Relaxed structures from a DFT study of Ba in place of Al at the 180° domain wall on (10-10) in wurtzite AlN

They can include metastable forms and reference structures, such as a clean host or a free molecule. Learned potentials proposed many of the starting structures, and made any amorphous part.

The defect with the wall at one place (Al107BaN108, charge -1), relaxed in r2SCAN+rVV10:
216
Lattice="9.9454 0 0 0 9.3111 0 -0.0006 1.5534 24.2525" pbc="T T T"
N 2.727 2.24 0.938
Al 4.644 2.24 0.947
N 7.697 2.241 0.933
Al 9.616 2.24 0.937
N 2.726 5.348 0.937
Al 4.644 5.348 0.947
N 7.697 5.347 0.934
Al 9.616 5.348 0.938
N 2.726 8.449 0.94
Al 4.644 8.449 0.949
N 7.697 8.449 0.937
Al 9.616 8.449 0.944
N 0.254 0.691 1.798
Al 2.14 0.69 1.798
N 5.227 0.69 1.808
Al 7.113 0.69 1.798
N 0.255 3.794 1.784
Al 2.141 3.794 1.791
N 5.227 3.794 1.801
Al 7.111 3.794 1.791
N 0.254 6.897 1.799
Al 2.14 6.898 1.799
N 5.227 6.898 1.809
Al 7.113 6.897 1.798
N 2.729 0.69 3.589
Al 4.622 0.69 3.603
N 7.701 0.691 3.59
Al 9.597 0.692 3.592
N 2.731 3.794 3.578
Al 4.622 3.794 3.593
N 7.699 3.794 3.581
Al 9.593 3.794 3.57
N 2.729 6.898 3.589
Al 4.622 6.898 3.603
N 7.701 6.897 3.59
Al 9.597 6.896 3.593
N 0.241 2.255 4.449
N 0.241 5.333 4.449
Al 2.139 2.246 4.477
N 5.214 2.246 4.475
Al 7.109 2.245 4.481
Al 2.139 5.342 4.478
N 5.214 5.342 4.475
Al 7.109 5.343 4.481
N 0.244 8.45 4.46
Al 2.14 8.45 4.487
N 5.213 8.45 4.483
Al 7.112 8.45 4.486
Al 9.588 2.269 6.238
Al 9.588 5.319 6.238
N 2.728 2.249 6.256
Al 4.621 2.248 6.271
N 7.693 2.253 6.266
N 2.729 5.339 6.256
Al 4.621 5.34 6.271
N 7.693 5.335 6.266
N 2.723 8.45 6.274
Al 4.622 8.45 6.285
N 7.702 8.45 6.268
Al 9.603 8.45 6.258
N 0.23 0.733 7.07
N 5.222 0.702 7.146
N 0.23 6.856 7.07
N 5.222 6.886 7.146
Al 2.121 0.7 7.161
Al 7.116 0.694 7.163
N 0.237 3.794 7.16
Al 2.138 3.794 7.167
N 5.209 3.794 7.173
Al 7.104 3.794 7.18
Al 2.121 6.889 7.161
Al 7.116 6.894 7.163
N 2.737 0.747 8.926
Al 4.596 0.729 8.932
Al 9.623 0.695 8.869
N 2.737 6.841 8.926
Al 4.596 6.86 8.932
Al 9.623 6.894 8.869
N 7.698 0.672 8.961
N 2.719 3.794 8.951
Al 4.621 3.794 8.976
N 7.7 3.794 8.968
Al 9.597 3.794 8.968
N 7.698 6.917 8.961
N 0.42 8.45 9.429
Al 2.216 8.45 9.799
N 5.07 8.45 9.752
Al 6.939 8.45 9.789
N 0.218 2.23 9.858
Al 2.122 2.248 9.86
N 5.228 2.243 9.868
Al 7.122 2.231 9.862
Al 2.122 5.341 9.86
N 5.228 5.345 9.868
N 0.218 5.359 9.858
Al 7.122 5.358 9.862
N 2.746 2.296 11.625
N 2.746 5.293 11.625
N 2.735 8.45 11.649
N 6.964 8.45 11.639
N 7.698 2.205 11.666
Al 4.593 2.291 11.664
Al 9.611 2.27 11.697
Al 4.593 5.298 11.664
Al 9.611 5.319 11.697
N 7.698 5.384 11.666
Al 4.739 8.45 11.662
Ba 9.454 8.45 11.681
N 0.185 3.795 12.549
Al 2.101 3.795 12.526
N 5.247 3.795 12.55
Al 7.159 3.795 12.534
Al 6.909 6.85 12.541
Al 6.909 10.05 12.541
N 5.016 6.819 12.627
Al 2.278 6.853 12.582
Al 2.278 10.047 12.582
N 5.016 10.081 12.627
N 0.449 1.024 12.731
N 0.449 6.565 12.731
Al 0.32 3.795 14.425
N 2.247 3.795 14.42
Al 5.342 3.795 14.429
N 7.261 3.795 14.418
N 7.187 6.894 14.406
N 7.187 10.007 14.406
Al 0.451 6.84 14.499
N 2.371 6.903 14.506
Al 5.241 6.881 14.479
N 2.371 9.998 14.506
Al 5.241 10.019 14.479
Al 0.451 10.061 14.499
Al 7.818 8.45 15.245
Al 7.825 2.231 15.28
Al 2.862 2.271 15.316
N 4.745 2.28 15.345
Al 2.862 5.319 15.316
N 4.745 5.309 15.345
Al 7.825 5.359 15.28
N 9.73 8.45 15.277
N 9.707 2.26 15.365
N 9.707 5.33 15.365
Al 2.888 8.45 15.352
N 4.76 8.45 15.357
N 7.234 2.243 17.095
Al 0.365 2.257 17.125
N 2.262 2.254 17.121
Al 5.345 2.252 17.115
Al 0.365 5.333 17.125
N 2.262 5.336 17.121
Al 5.345 5.338 17.115
N 7.234 5.347 17.095
Al 0.358 8.45 17.089
N 2.253 8.45 17.133
Al 5.363 8.45 17.117
N 7.255 8.45 17.081
Al 2.853 3.795 18.007
N 4.749 3.795 18.017
Al 7.823 3.795 17.981
N 9.716 3.795 18.026
Al 2.85 6.895 17.993
N 4.751 6.897 18
Al 7.828 6.898 17.974
N 9.722 6.9 17.997
Al 2.85 10.006 17.992
N 4.751 10.004 17.999
Al 7.828 10.003 17.974
N 9.722 10.001 17.996
Al 0.361 3.795 19.797
N 2.259 3.795 19.799
Al 5.337 3.795 19.792
N 7.232 3.795 19.782
Al 0.362 6.901 19.78
N 2.26 6.897 19.79
Al 5.335 6.898 19.782
N 7.233 6.9 19.775
Al 0.363 10.001 19.779
N 2.26 10.005 19.79
Al 5.335 10.004 19.782
N 7.233 10.002 19.774
Al 2.851 2.242 20.671
N 4.745 2.241 20.679
Al 7.823 2.241 20.659
N 9.716 2.239 20.677
Al 2.851 5.348 20.671
N 4.745 5.349 20.679
Al 7.824 5.348 20.659
N 9.716 5.351 20.677
Al 2.851 8.451 20.664
N 4.745 8.451 20.673
Al 7.824 8.451 20.657
N 9.717 8.451 20.672
Al 0.36 2.241 22.466
N 2.246 2.242 22.461
Al 5.333 2.242 22.469
N 7.219 2.242 22.453
Al 0.359 5.349 22.466
N 2.246 5.348 22.462
Al 5.333 5.348 22.469
N 7.218 5.348 22.453
Al 0.36 8.452 22.463
N 2.246 8.451 22.457
Al 5.333 8.451 22.465
N 7.219 8.452 22.45
Al 2.829 3.795 23.319
N 4.749 3.795 23.325
Al 7.801 3.795 23.312
N 9.718 3.794 23.318
Al 2.83 6.901 23.318
N 4.749 6.901 23.325
Al 7.801 6.9 23.312
N 9.718 6.901 23.319
Al 2.83 10.002 23.32
N 4.749 10.001 23.327
Al 7.801 10.002 23.315
N 9.719 10.001 23.323

The defect with the wall at one place (Al107BaN108, charge -1), relaxed in r2SCAN+rVV10:
216
Lattice="9.9454 0 0 0 9.3111 0 -0.0006 1.5534 24.2525" pbc="T T T"
N 2.728 2.24 0.935
Al 4.646 2.24 0.943
N 7.698 2.241 0.935
Al 9.617 2.24 0.938
N 2.728 5.348 0.935
Al 4.646 5.348 0.944
N 7.697 5.347 0.936
Al 9.617 5.349 0.939
N 2.728 8.449 0.938
Al 4.646 8.449 0.947
N 7.698 8.449 0.939
Al 9.617 8.449 0.946
N 0.257 0.691 1.799
Al 2.144 0.69 1.798
N 5.229 0.69 1.806
Al 7.115 0.69 1.8
N 0.258 3.794 1.784
Al 2.144 3.794 1.79
N 5.229 3.794 1.799
Al 7.113 3.794 1.793
N 0.257 6.897 1.8
Al 2.144 6.898 1.799
N 5.229 6.898 1.807
Al 7.115 6.897 1.801
N 2.735 0.69 3.589
Al 4.628 0.69 3.602
N 7.707 0.691 3.592
Al 9.603 0.693 3.594
N 2.737 3.794 3.578
Al 4.628 3.794 3.593
N 7.705 3.794 3.583
Al 9.598 3.794 3.569
N 2.735 6.898 3.59
Al 4.628 6.898 3.603
N 7.707 6.897 3.592
Al 9.603 6.896 3.594
N 0.248 2.257 4.449
N 0.248 5.331 4.45
Al 2.147 2.247 4.478
N 5.221 2.246 4.475
Al 7.116 2.245 4.484
Al 2.147 5.341 4.479
N 5.221 5.342 4.476
Al 7.116 5.343 4.484
N 0.251 8.45 4.46
Al 2.148 8.45 4.487
N 5.221 8.45 4.484
Al 7.12 8.45 4.489
Al 9.598 2.272 6.238
Al 9.598 5.316 6.238
N 2.739 2.25 6.257
Al 4.632 2.248 6.272
N 7.703 2.253 6.269
N 2.739 5.339 6.257
Al 4.632 5.34 6.272
N 7.703 5.335 6.269
N 2.734 8.45 6.275
Al 4.633 8.45 6.285
N 7.714 8.45 6.271
Al 9.614 8.45 6.258
N 0.243 0.737 7.065
N 5.236 0.701 7.147
N 0.243 6.851 7.065
N 5.236 6.887 7.147
Al 2.133 0.7 7.162
Al 7.129 0.693 7.169
N 0.248 3.794 7.167
Al 2.15 3.794 7.171
N 5.22 3.794 7.174
Al 7.116 3.794 7.186
Al 2.133 6.888 7.162
Al 7.129 6.895 7.169
Al 4.613 0.73 8.933
Al 9.639 0.699 8.861
N 2.756 0.751 8.926
N 2.756 6.838 8.926
Al 4.613 6.859 8.933
Al 9.639 6.889 8.861
N 7.714 0.67 8.969
N 2.731 3.794 8.956
Al 4.634 3.794 8.976
N 7.714 3.794 8.973
Al 9.61 3.794 8.977
N 7.714 6.918 8.969
N 0.452 8.45 9.396
Al 2.245 8.45 9.794
N 5.085 8.45 9.757
Al 6.953 8.45 9.806
N 0.233 2.226 9.87
Al 2.14 2.246 9.867
N 5.242 2.245 9.868
Al 7.139 2.231 9.876
Al 2.14 5.342 9.867
N 5.242 5.344 9.868
N 0.233 5.363 9.87
Al 7.139 5.357 9.876
N 2.747 2.285 11.636
N 2.747 5.304 11.636
Ba 9.477 8.45 11.618
N 7.708 2.214 11.677
Al 4.607 2.281 11.658
Al 9.631 2.272 11.711
Al 4.607 5.308 11.658
Al 9.631 5.317 11.711
N 7.708 5.375 11.677
N 2.731 8.45 11.655
Al 4.78 8.45 11.666
N 6.99 8.45 11.66
N 0.224 3.795 12.586
Al 2.111 3.795 12.56
N 5.239 3.795 12.574
Al 7.13 3.795 12.56
N 5.077 6.815 12.627
Al 2.234 6.858 12.595
Al 6.944 6.852 12.592
Al 2.234 10.042 12.595
Al 6.944 10.048 12.592
N 5.077 10.085 12.627
N 0.433 1.009 12.791
N 0.433 6.58 12.791
N 7.712 6.894 14.338
N 7.712 10.006 14.338
N 2.724 3.795 14.366
Al 4.623 3.795 14.368
N 7.712 3.795 14.361
Al 9.603 3.795 14.39
Al 9.623 6.837 14.427
N 2.75 6.898 14.44
Al 4.602 6.885 14.425
N 2.75 10.002 14.44
Al 4.602 10.015 14.425
Al 9.623 10.063 14.427
Al 2.122 2.248 15.246
Al 7.137 2.247 15.232
Al 2.122 5.341 15.246
Al 7.137 5.343 15.232
Al 2.134 8.45 15.246
N 5.237 8.45 15.241
Al 7.152 8.45 15.215
N 0.205 2.283 15.341
N 5.22 2.258 15.259
N 0.205 5.307 15.341
N 5.22 5.332 15.259
N 0.207 8.45 15.259
N 2.262 2.249 17.14
Al 5.316 2.248 17.122
N 7.236 2.244 17.121
N 2.262 5.341 17.14
Al 5.316 5.342 17.122
N 7.236 5.346 17.121
Al 0.329 8.45 17.131
N 2.244 8.45 17.134
Al 5.328 8.45 17.11
N 7.248 8.45 17.11
Al 0.343 2.257 17.174
Al 0.343 5.333 17.175
Al 2.848 3.795 17.987
N 4.735 3.795 18.002
Al 7.816 3.795 17.982
N 9.696 3.795 18.047
Al 2.843 6.9 17.973
N 4.734 6.902 17.986
Al 7.819 6.898 17.974
N 9.701 6.9 18.013
Al 2.843 10.001 17.973
N 4.734 9.999 17.986
Al 7.819 10.003 17.974
N 9.701 10.001 18.012
Al 0.358 3.795 19.811
N 2.254 3.795 19.792
Al 5.329 3.795 19.786
N 7.221 3.795 19.785
Al 0.358 6.902 19.791
N 2.254 6.899 19.783
Al 5.327 6.9 19.776
N 7.222 6.899 19.777
Al 0.358 10 19.791
N 2.254 10.002 19.782
Al 5.327 10.002 19.775
N 7.222 10.002 19.776
Al 2.844 2.241 20.662
N 4.738 2.24 20.67
Al 7.815 2.241 20.66
N 9.71 2.238 20.683
Al 2.844 5.349 20.663
N 4.738 5.349 20.67
Al 7.815 5.348 20.659
N 9.71 5.352 20.683
Al 2.844 8.451 20.659
N 4.738 8.451 20.668
Al 7.815 8.451 20.657
N 9.709 8.451 20.678
Al 0.357 2.24 22.47
N 2.243 2.242 22.457
Al 5.329 2.242 22.463
N 7.214 2.242 22.454
Al 0.357 5.349 22.47
N 2.243 5.348 22.458
Al 5.329 5.348 22.463
N 7.214 5.348 22.454
Al 0.357 8.452 22.467
N 2.243 8.451 22.455
Al 5.329 8.451 22.461
N 7.215 8.452 22.452
Al 2.828 3.795 23.315
N 4.747 3.795 23.32
Al 7.798 3.795 23.313
N 9.716 3.794 23.32
Al 2.828 6.901 23.315
N 4.747 6.9 23.321
Al 7.798 6.9 23.314
N 9.716 6.902 23.321
Al 2.828 10.002 23.317
N 4.746 10.002 23.323
Al 7.798 10.002 23.317
N 9.717 10.001 23.326
